Relaxed structures: P63/mmc K3P(0001) on P63/mmc MoSe2(0001)

1 cell of K3P(0001) on 3 of MoSe2(0001), with [2-1-10] along [1-100]; the film is strained by +1.6% and +1.6% in the plane and −0.3% along its normal. The learned potential PET-MAD placed the film on the substrate, for up to three pairs of terminations. DFT then relaxed up to 6 Å on each side of the interface, with the rest of the substrate held and the rest of the film rigid, and the same atoms of each slab alone.

The interface (15 K, 12 Mo, 5 P and 24 Se atoms), relaxed in r2SCAN+rVV10:
56
Lattice="0 5.733 0 -4.9649 -2.8665 0 0 0 64" pbc="T T F"
Se -4.96 0.955 7.418
Se -1.65 0.955 7.418
Se -3.305 3.822 7.418
Mo -4.962 -0.956 9.072
Mo -3.307 1.91 9.072
Mo -1.652 4.777 9.072
Se -4.963 0.954 10.721
Se -1.653 0.954 10.721
Se -3.308 3.821 10.721
Se -1.655 -0.956 14.006
Se -3.31 1.911 14.006
Se 0 1.911 14.006
Mo -3.31 -1.911 15.665
Mo -1.655 0.955 15.665
Mo 0 3.822 15.665
Se -1.655 -0.956 17.325
Se -3.31 1.911 17.325
Se 0 1.911 17.325
Se -3.31 -1.911 20.569
Se -1.655 0.955 20.569
Se 0 3.822 20.569
Mo -1.655 -0.956 22.228
Mo -3.31 1.911 22.228
Mo 0 1.911 22.228
Se -3.31 -1.911 23.887
Se -1.655 0.955 23.887
Se 0 3.822 23.887
Se -4.959 -0.994 27.135
Se -3.304 1.869 27.136
Se -1.652 4.737 27.136
Mo -4.96 0.916 28.796
Mo -1.647 0.914 28.795
Mo -3.307 3.78 28.796
Se -4.959 -0.987 30.458
Se -3.295 1.864 30.455
Se -1.66 4.732 30.455
K -4.959 2.793 33.19
K -1.654 2.779 34.542
P -3.309 -0.09 34.954
K -4.964 2.765 36.581
K -3.31 -0.107 38.19
P -4.959 2.762 39.876
K -1.653 2.761 39.875
K -3.309 -0.106 41.562
K -0.001 5.625 43.158
P -3.311 -0.106 44.844
K -1.66 2.759 44.842
K -0.003 5.626 46.529
K -3.31 -0.107 48.127
P -4.959 2.762 49.814
K -1.653 2.761 49.813
K -3.309 -0.106 51.5
K -0.002 5.623 53.098
P -3.318 -0.121 54.813
K -1.652 2.759 54.806
K -0.003 5.627 56.545

The strained slab of P63/mmc K3P(0001) alone (15 K and 5 P atoms), relaxed in r2SCAN+rVV10:
20
Lattice="0 5.733 0 -4.9649 -2.8665 0 0 0 38.4" pbc="T T F"
K -0.005 5.61 7.497
P -3.312 -0.129 9.224
K -1.655 2.742 9.237
K -4.964 2.743 10.949
K -3.309 -0.122 12.547
P -4.958 2.746 14.233
K -1.652 2.745 14.232
K -3.309 -0.121 15.919
K -0.001 5.61 17.515
P -3.31 -0.121 19.201
K -1.659 2.744 19.199
K -0.003 5.61 20.887
K -3.309 -0.122 22.484
P -4.958 2.746 24.171
K -1.652 2.745 24.17
K -3.309 -0.121 25.857
K -0.002 5.607 27.456
P -3.317 -0.136 29.17
K -1.652 2.743 29.163
K -0.002 5.612 30.902
